Relaxed surfaces of AlZnAsS (Pca21)

Miller indices refer to the conventional cell with roughly a = 6.8 Å, b = 7.8 Å, c = 6.4 Å. A slab's termination, or an adsorbate's site, needn't be the most stable one. Unless it was free, the lattice is the bulk crystal's, which may come from another functional.

A (010) slab with O added as an adsorbate (4 Al, 4 As, 1 O, 4 S and 4 Zn atoms), relaxed in r2SCAN with the first 8 atoms held:
17
Lattice="6.4355 0 0 0 6.769 0 0 0 19.8532" pbc="T T F"
S 2.431 0.54 5.662
S 5.649 2.844 5.662
Zn 0.246 0.881 6.229
Zn 3.464 2.504 6.229
Al 6.29 3.873 7.594
Al 3.073 6.281 7.594
As 2.295 3.977 7.686
As 5.513 6.176 7.686
As 2.119 0.137 9.705
As 5.563 2.851 9.729
Al 6.121 0.443 9.82
Al 3.126 3.196 9.955
O 2.329 1.759 10.355
Zn 0.294 4.297 11.267
Zn 3.474 5.871 11.366
S 5.623 6.284 11.826
S 2.433 4.026 12.025

A (010) slab with S added as an adsorbate (4 Al, 4 As, 5 S and 4 Zn atoms), relaxed in r2SCAN with the first 8 atoms held:
17
Lattice="6.4355 0 0 0 6.769 0 0 0 19.8532" pbc="T T F"
S 2.431 0.54 5.662
S 5.649 2.844 5.662
Zn 0.246 0.881 6.229
Zn 3.464 2.504 6.229
Al 6.29 3.873 7.594
Al 3.073 6.281 7.594
As 2.295 3.977 7.686
As 5.513 6.176 7.686
As 2.33 0.498 9.671
Al 6.324 0.55 9.743
Al 3.007 2.823 9.726
As 5.447 2.844 9.667
Zn 6.389 4.352 11.257
Zn 3.581 6.228 11.431
S 1.977 3.351 11.761
S 5.856 6.486 11.769
S 3.229 4.565 12.88

A (010) slab with S added as an adsorbate (4 Al, 4 As, 5 S and 4 Zn atoms), relaxed in r2SCAN with the first 8 atoms held:
17
Lattice="6.4355 0 0 0 6.769 0 0 0 19.8532" pbc="T T F"
S 2.431 0.54 5.662
S 5.649 2.844 5.662
Zn 0.246 0.881 6.229
Zn 3.464 2.504 6.229
Al 6.29 3.873 7.594
Al 3.073 6.281 7.594
As 2.295 3.977 7.686
As 5.513 6.176 7.686
As 2.205 0.654 9.58
As 5.467 2.79 9.606
Al 6.233 0.491 9.762
Al 3.058 2.909 9.912
Zn 3.417 6.254 11.197
Zn 6.273 4.24 11.253
S 2.216 4.322 11.68
S 5.59 6.343 11.775
S 3.344 2.707 12.369

A (010) slab (4 Al, 4 As, 4 S and 4 Zn atoms), relaxed in r2SCAN with the first 8 atoms held:
16
Lattice="6.4355 0 0 0 6.769 0 0 0 19.8532" pbc="T T F"
S 2.431 0.54 5.662
S 5.649 2.844 5.662
Zn 0.246 0.881 6.229
Zn 3.464 2.504 6.229
Al 6.29 3.873 7.594
Al 3.073 6.281 7.594
As 2.295 3.977 7.686
As 5.513 6.176 7.686
As 2.296 0.59 9.669
As 5.514 2.791 9.668
Al 6.292 0.488 9.759
Al 3.073 2.894 9.759
Zn 0.249 4.264 11.127
Zn 3.464 5.887 11.129
S 2.435 3.921 11.693
S 5.649 6.226 11.691
